Relaxed structures from a DFT study of CF2 adsorbed on bare TiN(111), ending in Ti

They can include metastable forms and reference structures, such as a clean host or a free molecule. Learned potentials proposed many of the starting structures, and made any amorphous part.

A slab (CF2N36O12Ti48, net moment 8.7 μB), relaxed in r2SCAN+rVV10 with the first 48 atoms held:
99
Lattice="10.3475 0 0 -5.1737 8.9612 0 0 0 25" pbc="T T F"
O 1.725 0 5
O 6.898 0 5
O -0.862 1.494 5
O 4.311 1.494 5
O 1.725 2.987 5
O 6.898 2.987 5
O -0.862 4.481 5
O 4.311 4.481 5
O -3.449 5.974 5
O 1.725 5.974 5
O -0.862 7.468 5
O 4.311 7.468 5
Ti 3.449 0 5.95
Ti 8.623 0 5.95
Ti 0.862 1.494 5.95
Ti 6.036 1.494 5.95
Ti -1.725 2.987 5.95
Ti 3.449 2.987 5.95
Ti 0.862 4.481 5.95
Ti 6.036 4.481 5.95
Ti -1.725 5.974 5.95
Ti 3.449 5.974 5.95
Ti -4.311 7.468 5.95
Ti 0.862 7.468 5.95
N 0 0 7.17
N 5.174 0 7.17
N 2.587 1.494 7.17
N 7.761 1.494 7.17
N 0 2.987 7.17
N 5.174 2.987 7.17
N -2.587 4.481 7.17
N 2.587 4.481 7.17
N 0 5.974 7.17
N 5.174 5.974 7.17
N -2.587 7.468 7.17
N 2.587 7.468 7.17
Ti 1.725 0 8.389
Ti 6.898 0 8.389
Ti -0.862 1.494 8.389
Ti 4.311 1.494 8.389
Ti 1.725 2.987 8.389
Ti 6.898 2.987 8.389
Ti -0.862 4.481 8.389
Ti 4.311 4.481 8.389
Ti -3.449 5.974 8.389
Ti 1.725 5.974 8.389
Ti -0.862 7.468 8.389
Ti 4.311 7.468 8.389
N 3.451 0.001 9.628
N 8.626 0 9.63
N 0.863 1.494 9.628
N 6.036 1.498 9.627
N -1.723 2.991 9.627
N 3.452 2.993 9.63
N 0.866 4.482 9.627
N 6.039 4.483 9.627
N -1.727 5.977 9.627
N 3.452 5.977 9.627
N -4.308 7.471 9.627
N 0.865 7.472 9.628
Ti 5.176 0 10.865
Ti 2.588 1.495 10.862
Ti 7.761 1.496 10.86
Ti 0.001 2.988 10.864
Ti 5.179 2.996 10.873
Ti 2.585 4.488 10.87
Ti 7.76 4.476 10.868
Ti -0.004 5.975 10.86
Ti 5.181 5.977 10.864
Ti -2.587 7.474 10.867
Ti 2.584 7.463 10.87
Ti -5.168 8.954 10.873
N 1.726 -0.001 12.081
N 6.899 0.003 12.077
N -0.857 1.498 12.077
N 4.317 1.497 12.079
N 1.724 2.993 12.078
N 6.901 2.994 12.08
N -0.859 4.482 12.078
N 4.321 4.484 12.092
N -3.446 5.979 12.086
N 1.71 5.979 12.077
N -0.859 7.475 12.077
N 4.321 7.471 12.091
Ti 3.446 0.011 13.206
Ti 8.613 0.029 13.199
Ti 0.874 1.495 13.202
Ti 6.051 1.511 13.201
Ti -1.727 2.995 13.207
Ti 3.438 2.974 13.204
Ti 0.868 4.498 13.205
Ti -1.699 5.982 13.199
Ti 3.491 5.98 13.232
Ti 0.869 7.472 13.207
Ti 6.039 4.51 13.268
Ti 6.038 7.455 13.269
C 4.932 5.978 14.714
F 5.602 7.092 15.349
F 5.604 4.876 15.357

A slab (CF2N36O12Ti48, net moment 5.7 μB), relaxed in r2SCAN+rVV10 with the first 48 atoms held:
99
Lattice="10.3475 0 0 -5.1737 8.9612 0 0 0 25" pbc="T T F"
O 1.725 0 5
O 6.898 0 5
O -0.862 1.494 5
O 4.311 1.494 5
O 1.725 2.987 5
O 6.898 2.987 5
O -0.862 4.481 5
O 4.311 4.481 5
O -3.449 5.974 5
O 1.725 5.974 5
O -0.862 7.468 5
O 4.311 7.468 5
Ti 3.449 0 5.95
Ti 8.623 0 5.95
Ti 0.862 1.494 5.95
Ti 6.036 1.494 5.95
Ti -1.725 2.987 5.95
Ti 3.449 2.987 5.95
Ti 0.862 4.481 5.95
Ti 6.036 4.481 5.95
Ti -1.725 5.974 5.95
Ti 3.449 5.974 5.95
Ti -4.311 7.468 5.95
Ti 0.862 7.468 5.95
N 0 0 7.17
N 5.174 0 7.17
N 2.587 1.494 7.17
N 7.761 1.494 7.17
N 0 2.987 7.17
N 5.174 2.987 7.17
N -2.587 4.481 7.17
N 2.587 4.481 7.17
N 0 5.974 7.17
N 5.174 5.974 7.17
N -2.587 7.468 7.17
N 2.587 7.468 7.17
Ti 1.725 0 8.389
Ti 6.898 0 8.389
Ti -0.862 1.494 8.389
Ti 4.311 1.494 8.389
Ti 1.725 2.987 8.389
Ti 6.898 2.987 8.389
Ti -0.862 4.481 8.389
Ti 4.311 4.481 8.389
Ti -3.449 5.974 8.389
Ti 1.725 5.974 8.389
Ti -0.862 7.468 8.389
Ti 4.311 7.468 8.389
N 3.443 -0.001 9.63
N 8.625 0.003 9.626
N 0.865 1.497 9.628
N 6.035 1.495 9.628
N -1.719 2.984 9.626
N 3.45 2.99 9.628
N 0.865 4.485 9.628
N 6.04 4.481 9.629
N -1.723 5.976 9.63
N 3.455 5.982 9.626
N -4.306 7.469 9.629
N 0.862 7.47 9.628
Ti 5.183 5.973 10.85
Ti 5.158 0.002 10.86
Ti 2.587 1.501 10.861
Ti 7.755 1.486 10.859
Ti 0.013 2.99 10.862
Ti 5.173 2.986 10.875
Ti -2.574 4.471 10.859
Ti 2.595 4.493 10.862
Ti -0.004 5.974 10.873
Ti -2.592 7.453 10.876
Ti 2.585 7.478 10.861
Ti 5.172 8.955 10.851
N 1.737 0.001 12.089
N 6.882 0.006 12.075
N -0.868 1.502 12.07
N 4.313 1.506 12.079
N 1.738 3.01 12.085
N 6.905 2.984 12.083
N -0.852 4.469 12.074
N 4.311 4.486 12.084
N -3.438 5.968 12.107
N 1.732 5.975 12.078
N -0.863 7.47 12.102
N 4.304 7.465 12.078
Ti 3.477 0.008 13.22
Ti 8.69 0.008 13.242
Ti 0.821 1.457 13.23
Ti 6.041 1.482 13.2
Ti -1.725 3.016 13.203
Ti 3.441 2.984 13.204
Ti 0.862 4.485 13.202
Ti 6.04 4.486 13.192
Ti -1.724 5.965 13.223
Ti 3.459 5.981 13.203
Ti 0.898 7.481 13.192
Ti -4.351 7.562 13.273
F -2.54 7.457 14.436
C -0.017 0.062 14.549
F 0.025 0.017 15.906

A slab (CF2N36O12Ti48, net moment 5.8 μB), relaxed in rev-vdW-DF2 with the first 48 atoms held:
99
Lattice="10.362 0 0 -5.181 8.9737 0 0 0 25.035" pbc="T T F"
O 1.727 0 5.007
O 6.908 0 5.007
O -0.863 1.496 5.007
O 4.317 1.496 5.007
O 1.727 2.991 5.007
O 6.908 2.991 5.007
O -0.863 4.487 5.007
O 4.317 4.487 5.007
O -3.454 5.982 5.007
O 1.727 5.982 5.007
O -0.863 7.479 5.007
O 4.317 7.479 5.007
Ti 3.454 0 5.958
Ti 8.635 0 5.958
Ti 0.863 1.496 5.958
Ti 6.045 1.496 5.958
Ti -1.727 2.991 5.958
Ti 3.454 2.991 5.958
Ti 0.863 4.487 5.958
Ti 6.045 4.487 5.958
Ti -1.727 5.982 5.958
Ti 3.454 5.982 5.958
Ti -4.317 7.479 5.958
Ti 0.863 7.479 5.958
N 0 0 7.18
N 5.181 0 7.18
N 2.591 1.496 7.18
N 7.772 1.496 7.18
N 0 2.991 7.18
N 5.181 2.991 7.18
N -2.591 4.487 7.18
N 2.591 4.487 7.18
N 0 5.982 7.18
N 5.181 5.982 7.18
N -2.591 7.479 7.18
N 2.591 7.479 7.18
Ti 1.727 0 8.401
Ti 6.908 0 8.401
Ti -0.863 1.496 8.401
Ti 4.317 1.496 8.401
Ti 1.727 2.991 8.401
Ti 6.908 2.991 8.401
Ti -0.863 4.487 8.401
Ti 4.317 4.487 8.401
Ti -3.454 5.982 8.401
Ti 1.727 5.982 8.401
Ti -0.863 7.479 8.401
Ti 4.317 7.479 8.401
N 3.456 0.002 9.639
N 8.638 0 9.641
N 0.865 1.496 9.64
N 6.046 1.5 9.639
N -1.726 2.995 9.639
N 3.458 2.996 9.641
N 0.866 4.488 9.639
N 6.047 4.488 9.638
N -1.73 5.985 9.639
N 3.459 5.985 9.638
N -4.315 7.481 9.639
N 0.866 7.483 9.639
Ti 5.184 -0.001 10.879
Ti 2.592 1.498 10.872
Ti 7.773 1.495 10.871
Ti 0.002 2.993 10.879
Ti 5.188 3 10.889
Ti 2.589 4.493 10.881
Ti 7.771 4.481 10.883
Ti -0.006 5.983 10.87
Ti 5.191 5.984 10.875
Ti -2.591 7.486 10.882
Ti 2.588 7.475 10.881
Ti -5.174 8.968 10.889
N 1.729 0.001 12.112
N 6.91 0.004 12.105
N -0.86 1.497 12.105
N 4.32 1.5 12.105
N 1.729 2.993 12.105
N 6.912 2.995 12.111
N -0.86 4.489 12.104
N 4.328 4.49 12.113
N -3.45 5.986 12.106
N 1.707 5.987 12.104
N -0.86 7.483 12.104
N 4.327 7.481 12.113
Ti 3.453 0.007 13.211
Ti 8.625 0.019 13.212
Ti 0.872 1.498 13.206
Ti 6.054 1.509 13.205
Ti -1.727 2.999 13.21
Ti 3.444 2.986 13.214
Ti 0.87 4.497 13.211
Ti -1.707 5.989 13.204
Ti 3.493 5.987 13.232
Ti 0.87 7.485 13.211
Ti 6.04 4.521 13.278
Ti 6.039 7.454 13.276
C 4.94 5.987 14.721
F 5.604 4.869 15.386
F 5.608 7.111 15.381

A slab (CF2N36O12Ti48, net moment 2.6 μB), relaxed in vdW-DF2 with the first 48 atoms held:
99
Lattice="10.6041 0 0 -5.3021 9.1834 0 0 0 25.62" pbc="T T F"
O 1.768 0 5.124
O 7.069 0 5.124
O -0.883 1.531 5.124
O 4.418 1.531 5.124
O 1.768 3.061 5.124
O 7.069 3.061 5.124
O -0.883 4.592 5.124
O 4.418 4.592 5.124
O -3.535 6.122 5.124
O 1.768 6.122 5.124
O -0.883 7.653 5.124
O 4.418 7.653 5.124
Ti 3.534 0 6.098
Ti 8.837 0 6.098
Ti 0.883 1.531 6.098
Ti 6.186 1.531 6.098
Ti -1.768 3.061 6.098
Ti 3.534 3.061 6.098
Ti 0.883 4.592 6.098
Ti 6.186 4.592 6.098
Ti -1.768 6.122 6.098
Ti 3.534 6.122 6.098
Ti -4.418 7.653 6.098
Ti 0.883 7.653 6.098
N 0 0 7.348
N 5.302 0 7.348
N 2.651 1.531 7.348
N 7.953 1.531 7.348
N 0 3.061 7.348
N 5.302 3.061 7.348
N -2.651 4.592 7.348
N 2.651 4.592 7.348
N 0 6.122 7.348
N 5.302 6.122 7.348
N -2.651 7.653 7.348
N 2.651 7.653 7.348
Ti 1.768 0 8.597
Ti 7.069 0 8.597
Ti -0.883 1.531 8.597
Ti 4.418 1.531 8.597
Ti 1.768 3.061 8.597
Ti 7.069 3.061 8.597
Ti -0.883 4.592 8.597
Ti 4.418 4.592 8.597
Ti -3.535 6.122 8.597
Ti 1.768 6.122 8.597
Ti -0.883 7.653 8.597
Ti 4.418 7.653 8.597
N 3.536 0.005 9.865
N 0.888 1.534 9.865
N 6.184 1.531 9.865
N -1.764 3.059 9.864
N 3.542 3.075 9.861
N 0.885 4.591 9.865
N 6.187 4.596 9.866
N -1.771 6.12 9.864
N 3.538 6.126 9.866
N -4.417 7.655 9.864
N 0.88 7.655 9.864
N 3.535 9.179 9.864
Ti 0.001 0.013 11.118
Ti 5.296 0.001 11.146
Ti 7.95 1.512 11.119
Ti 2.665 1.555 11.126
Ti 0.004 3.056 11.146
Ti 5.32 3.069 11.13
Ti 2.649 4.611 11.129
Ti 7.947 4.573 11.131
Ti -0.015 6.111 11.119
Ti 5.307 6.131 11.136
Ti 2.638 7.639 11.131
Ti -2.641 7.66 11.118
N 1.782 0.025 12.318
N -0.877 1.525 12.399
N 4.413 1.531 12.399
N 7.079 3.045 12.407
N 1.77 3.057 12.399
N -0.883 4.588 12.4
N 4.424 4.601 12.381
N -3.529 6.131 12.381
N 1.748 6.123 12.407
N -0.892 7.655 12.399
N 4.423 7.662 12.381
N 1.763 9.182 12.4
Ti 8.821 0.007 13.507
Ti 6.172 1.548 13.513
Ti 3.548 3.084 13.505
Ti 8.837 3.053 13.507
Ti 0.905 4.589 13.513
Ti -1.754 6.112 13.507
Ti 0.877 7.649 13.507
Ti 3.477 -0.001 13.573
Ti 0.912 1.48 13.573
Ti 6.159 4.675 13.591
Ti 3.62 6.141 13.591
Ti 6.172 7.629 13.6
F 1.779 0.02 14.918
C 5.324 6.161 14.901
F 5.303 6.124 16.303

A slab (N36O12Ti48, net moment 7.4 μB), relaxed in rev-vdW-DF2 with the first 48 atoms held:
96
Lattice="10.362 0 0 -5.181 8.9737 0 0 0 25.035" pbc="T T F"
O 1.727 0 5.007
O 6.908 0 5.007
O -0.863 1.496 5.007
O 4.317 1.496 5.007
O 1.727 2.991 5.007
O 6.908 2.991 5.007
O -0.863 4.487 5.007
O 4.317 4.487 5.007
O -3.454 5.982 5.007
O 1.727 5.982 5.007
O -0.863 7.479 5.007
O 4.317 7.479 5.007
Ti 3.454 0 5.958
Ti 8.635 0 5.958
Ti 0.863 1.496 5.958
Ti 6.045 1.496 5.958
Ti -1.727 2.991 5.958
Ti 3.454 2.991 5.958
Ti 0.863 4.487 5.958
Ti 6.045 4.487 5.958
Ti -1.727 5.982 5.958
Ti 3.454 5.982 5.958
Ti -4.317 7.479 5.958
Ti 0.863 7.479 5.958
N 0 0 7.18
N 5.181 0 7.18
N 2.591 1.496 7.18
N 7.772 1.496 7.18
N 0 2.991 7.18
N 5.181 2.991 7.18
N -2.591 4.487 7.18
N 2.591 4.487 7.18
N 0 5.982 7.18
N 5.181 5.982 7.18
N -2.591 7.479 7.18
N 2.591 7.479 7.18
Ti 1.727 0 8.401
Ti 6.908 0 8.401
Ti -0.863 1.496 8.401
Ti 4.317 1.496 8.401
Ti 1.727 2.991 8.401
Ti 6.908 2.991 8.401
Ti -0.863 4.487 8.401
Ti 4.317 4.487 8.401
Ti -3.454 5.982 8.401
Ti 1.727 5.982 8.401
Ti -0.863 7.479 8.401
Ti 4.317 7.479 8.401
N 3.456 0.003 9.642
N 8.637 0.003 9.642
N 0.865 1.499 9.642
N 6.046 1.499 9.642
N -1.725 2.994 9.642
N 3.456 2.994 9.642
N 0.865 4.49 9.642
N 6.046 4.49 9.642
N -1.725 5.986 9.642
N 3.456 5.986 9.642
N -4.316 7.481 9.642
N 0.865 7.481 9.642
Ti 0.001 0.001 10.881
Ti 5.182 0.001 10.882
Ti 2.591 1.497 10.881
Ti 7.772 1.497 10.881
Ti 0.001 2.993 10.882
Ti 5.182 2.993 10.881
Ti -2.59 4.488 10.881
Ti 2.591 4.488 10.882
Ti 0.001 5.984 10.881
Ti 5.182 5.984 10.881
Ti -2.59 7.479 10.882
Ti 2.591 7.48 10.882
N 1.73 0.005 12.112
N 6.911 0.005 12.112
N -0.861 1.5 12.112
N 4.32 1.5 12.112
N 1.73 2.996 12.112
N 6.911 2.996 12.112
N -0.861 4.492 12.112
N 4.32 4.492 12.112
N -3.451 5.987 12.112
N 1.729 5.987 12.112
N -0.861 7.483 12.112
N 4.32 7.483 12.112
Ti 3.459 0.009 13.219
Ti 8.64 0.009 13.219
Ti 0.868 1.505 13.22
Ti 6.049 1.505 13.22
Ti -1.722 3 13.219
Ti 3.459 3 13.22
Ti 0.869 4.496 13.219
Ti 6.05 4.496 13.219
Ti -1.722 5.992 13.22
Ti 3.459 5.992 13.22
Ti -4.312 7.487 13.219
Ti 0.869 7.487 13.22

A slab (N36O12Ti48, net moment 6.9 μB), relaxed in vdW-DF2 with the first 48 atoms held:
96
Lattice="10.6041 0 0 -5.3021 9.1834 0 0 0 25.62" pbc="T T F"
O 1.768 0 5.124
O 7.069 0 5.124
O -0.883 1.531 5.124
O 4.418 1.531 5.124
O 1.768 3.061 5.124
O 7.069 3.061 5.124
O -0.883 4.592 5.124
O 4.418 4.592 5.124
O -3.535 6.122 5.124
O 1.768 6.122 5.124
O -0.883 7.653 5.124
O 4.418 7.653 5.124
Ti 3.534 0 6.098
Ti 8.837 0 6.098
Ti 0.883 1.531 6.098
Ti 6.186 1.531 6.098
Ti -1.768 3.061 6.098
Ti 3.534 3.061 6.098
Ti 0.883 4.592 6.098
Ti 6.186 4.592 6.098
Ti -1.768 6.122 6.098
Ti 3.534 6.122 6.098
Ti -4.418 7.653 6.098
Ti 0.883 7.653 6.098
N 0 0 7.348
N 5.302 0 7.348
N 2.651 1.531 7.348
N 7.953 1.531 7.348
N 0 3.061 7.348
N 5.302 3.061 7.348
N -2.651 4.592 7.348
N 2.651 4.592 7.348
N 0 6.122 7.348
N 5.302 6.122 7.348
N -2.651 7.653 7.348
N 2.651 7.653 7.348
Ti 1.768 0 8.597
Ti 7.069 0 8.597
Ti -0.883 1.531 8.597
Ti 4.418 1.531 8.597
Ti 1.768 3.061 8.597
Ti 7.069 3.061 8.597
Ti -0.883 4.592 8.597
Ti 4.418 4.592 8.597
Ti -3.535 6.122 8.597
Ti 1.768 6.122 8.597
Ti -0.883 7.653 8.597
Ti 4.418 7.653 8.597
N 3.536 0.003 9.864
N 8.838 0.003 9.864
N 0.885 1.533 9.864
N 6.187 1.533 9.864
N -1.766 3.064 9.864
N 3.536 3.064 9.864
N 0.885 4.594 9.864
N 6.187 4.594 9.864
N -1.766 6.125 9.864
N 3.536 6.125 9.864
N -4.417 7.655 9.864
N 0.885 7.655 9.864
Ti 0 0.001 11.133
Ti 5.302 0.001 11.133
Ti 2.651 1.531 11.133
Ti 7.953 1.531 11.133
Ti 0 3.062 11.133
Ti 5.302 3.062 11.133
Ti -2.651 4.592 11.133
Ti 2.651 4.592 11.133
Ti 0 6.123 11.133
Ti 5.302 6.123 11.133
Ti -2.651 7.654 11.133
Ti 2.651 7.654 11.133
N 1.769 0.004 12.393
N 7.071 0.004 12.393
N -0.882 1.534 12.393
N 4.42 1.534 12.393
N 1.769 3.065 12.393
N 7.071 3.065 12.393
N -0.882 4.596 12.393
N 4.42 4.596 12.393
N -3.533 6.126 12.393
N 1.769 6.126 12.393
N -0.882 7.657 12.393
N 4.42 7.657 12.393
Ti 3.539 0.008 13.527
Ti 8.841 0.008 13.527
Ti 0.888 1.539 13.527
Ti 6.19 1.539 13.527
Ti -1.763 3.069 13.527
Ti 3.539 3.069 13.527
Ti 0.888 4.6 13.527
Ti 6.19 4.6 13.527
Ti -1.763 6.13 13.528
Ti 3.539 6.13 13.527
Ti -4.414 7.661 13.527
Ti 0.888 7.661 13.527

A slab (CF2N36O12Ti48, net moment 1.7 μB), relaxed in rev-vdW-DF2 with the first 48 atoms held:
99
Lattice="10.362 0 0 -5.181 8.9737 0 0 0 25.035" pbc="T T F"
O 1.727 0 5.007
O 6.908 0 5.007
O -0.863 1.496 5.007
O 4.317 1.496 5.007
O 1.727 2.991 5.007
O 6.908 2.991 5.007
O -0.863 4.487 5.007
O 4.317 4.487 5.007
O -3.454 5.982 5.007
O 1.727 5.982 5.007
O -0.863 7.479 5.007
O 4.317 7.479 5.007
Ti 3.454 0 5.958
Ti 8.635 0 5.958
Ti 0.863 1.496 5.958
Ti 6.045 1.496 5.958
Ti -1.727 2.991 5.958
Ti 3.454 2.991 5.958
Ti 0.863 4.487 5.958
Ti 6.045 4.487 5.958
Ti -1.727 5.982 5.958
Ti 3.454 5.982 5.958
Ti -4.317 7.479 5.958
Ti 0.863 7.479 5.958
N 0 0 7.18
N 5.181 0 7.18
N 2.591 1.496 7.18
N 7.772 1.496 7.18
N 0 2.991 7.18
N 5.181 2.991 7.18
N -2.591 4.487 7.18
N 2.591 4.487 7.18
N 0 5.982 7.18
N 5.181 5.982 7.18
N -2.591 7.479 7.18
N 2.591 7.479 7.18
Ti 1.727 0 8.401
Ti 6.908 0 8.401
Ti -0.863 1.496 8.401
Ti 4.317 1.496 8.401
Ti 1.727 2.991 8.401
Ti 6.908 2.991 8.401
Ti -0.863 4.487 8.401
Ti 4.317 4.487 8.401
Ti -3.454 5.982 8.401
Ti 1.727 5.982 8.401
Ti -0.863 7.479 8.401
Ti 4.317 7.479 8.401
N 3.446 -0.001 9.643
N 8.637 0.003 9.64
N 0.865 1.499 9.64
N 6.042 1.496 9.639
N -1.721 2.988 9.638
N 3.454 2.993 9.64
N 0.866 4.491 9.64
N 6.05 4.488 9.64
N -1.726 5.984 9.642
N 3.46 5.991 9.638
N -4.311 7.479 9.642
N 0.861 7.482 9.639
Ti 5.161 0.003 10.873
Ti 2.588 1.504 10.881
Ti 7.761 1.488 10.875
Ti 0.018 2.994 10.877
Ti 5.183 2.993 10.882
Ti -2.578 4.476 10.873
Ti 2.6 4.502 10.874
Ti -0.002 5.981 10.885
Ti 5.191 5.978 10.868
Ti -2.593 7.461 10.89
Ti 2.584 7.489 10.875
Ti 5.183 8.968 10.867
N 1.733 0.005 12.103
N 6.891 0.005 12.106
N -0.867 1.502 12.087
N 4.318 1.506 12.11
N 1.739 3.013 12.116
N 6.912 2.986 12.111
N -0.852 4.474 12.105
N 4.319 4.492 12.113
N 1.734 5.986 12.108
N 6.914 5.97 12.135
N -0.86 7.479 12.128
N 4.312 7.476 12.097
Ti 3.453 -0.001 13.237
Ti 0.819 1.461 13.249
Ti 6.044 1.483 13.203
Ti -1.726 3.007 13.209
Ti 3.447 2.989 13.2
Ti 0.867 4.497 13.204
Ti 6.047 4.48 13.193
Ti -1.732 5.982 13.235
Ti 3.468 5.997 13.21
Ti 0.898 7.491 13.193
Ti 8.703 0.006 13.256
Ti -4.344 7.573 13.284
F -2.522 7.453 14.496
C -0.025 0.048 14.573
F 0.034 0.027 15.938

A slab (CF2N36O12Ti48, net moment 1.6 μB), relaxed in vdW-DF2 with the first 48 atoms held:
99
Lattice="10.6041 0 0 -5.3021 9.1834 0 0 0 25.62" pbc="T T F"
O 1.768 0 5.124
O 7.069 0 5.124
O -0.883 1.531 5.124
O 4.418 1.531 5.124
O 1.768 3.061 5.124
O 7.069 3.061 5.124
O -0.883 4.592 5.124
O 4.418 4.592 5.124
O -3.535 6.122 5.124
O 1.768 6.122 5.124
O -0.883 7.653 5.124
O 4.418 7.653 5.124
Ti 3.534 0 6.098
Ti 8.837 0 6.098
Ti 0.883 1.531 6.098
Ti 6.186 1.531 6.098
Ti -1.768 3.061 6.098
Ti 3.534 3.061 6.098
Ti 0.883 4.592 6.098
Ti 6.186 4.592 6.098
Ti -1.768 6.122 6.098
Ti 3.534 6.122 6.098
Ti -4.418 7.653 6.098
Ti 0.883 7.653 6.098
N 0 0 7.348
N 5.302 0 7.348
N 2.651 1.531 7.348
N 7.953 1.531 7.348
N 0 3.061 7.348
N 5.302 3.061 7.348
N -2.651 4.592 7.348
N 2.651 4.592 7.348
N 0 6.122 7.348
N 5.302 6.122 7.348
N -2.651 7.653 7.348
N 2.651 7.653 7.348
Ti 1.768 0 8.597
Ti 7.069 0 8.597
Ti -0.883 1.531 8.597
Ti 4.418 1.531 8.597
Ti 1.768 3.061 8.597
Ti 7.069 3.061 8.597
Ti -0.883 4.592 8.597
Ti 4.418 4.592 8.597
Ti -3.535 6.122 8.597
Ti 1.768 6.122 8.597
Ti -0.883 7.653 8.597
Ti 4.418 7.653 8.597
N 8.84 0.003 9.862
N 0.884 1.531 9.864
N 6.185 1.53 9.861
N -1.761 3.056 9.859
N 3.533 3.061 9.861
N 0.886 4.593 9.861
N 6.19 4.593 9.862
N -1.767 6.124 9.865
N 3.541 6.131 9.86
N -4.413 7.654 9.867
N 0.882 7.657 9.86
N -1.776 9.182 9.866
Ti 5.278 0.002 11.117
Ti 2.645 1.538 11.132
Ti 7.944 1.52 11.128
Ti 0.019 3.063 11.132
Ti 5.302 3.06 11.134
Ti -2.637 4.577 11.115
Ti 2.662 4.61 11.122
Ti -0.003 6.121 11.133
Ti 5.313 6.117 11.114
Ti 2.647 7.667 11.128
Ti 5.302 9.176 11.125
Ti -2.657 7.632 11.15
N 1.775 0.002 12.393
N 7.048 0.004 12.382
N -0.888 1.537 12.371
N 4.419 1.544 12.387
N 1.78 3.083 12.396
N 7.072 3.055 12.391
N -0.872 4.576 12.38
N 4.42 4.594 12.395
N -3.525 6.108 12.418
N 1.773 6.124 12.388
N -0.883 7.652 12.413
N 4.409 7.65 12.383
Ti 3.553 0.015 13.548
Ti 6.189 1.512 13.508
Ti -1.772 3.084 13.516
Ti 3.521 3.054 13.505
Ti 0.885 4.598 13.511
Ti 6.191 4.591 13.494
Ti -1.76 6.101 13.545
Ti 3.546 6.131 13.513
Ti 0.921 7.667 13.495
Ti 8.902 0.011 13.583
Ti 0.834 1.49 13.574
Ti -4.468 7.755 13.615
F -2.583 7.63 14.794
C 10.573 0.05 14.89
F 0.012 0.035 16.292
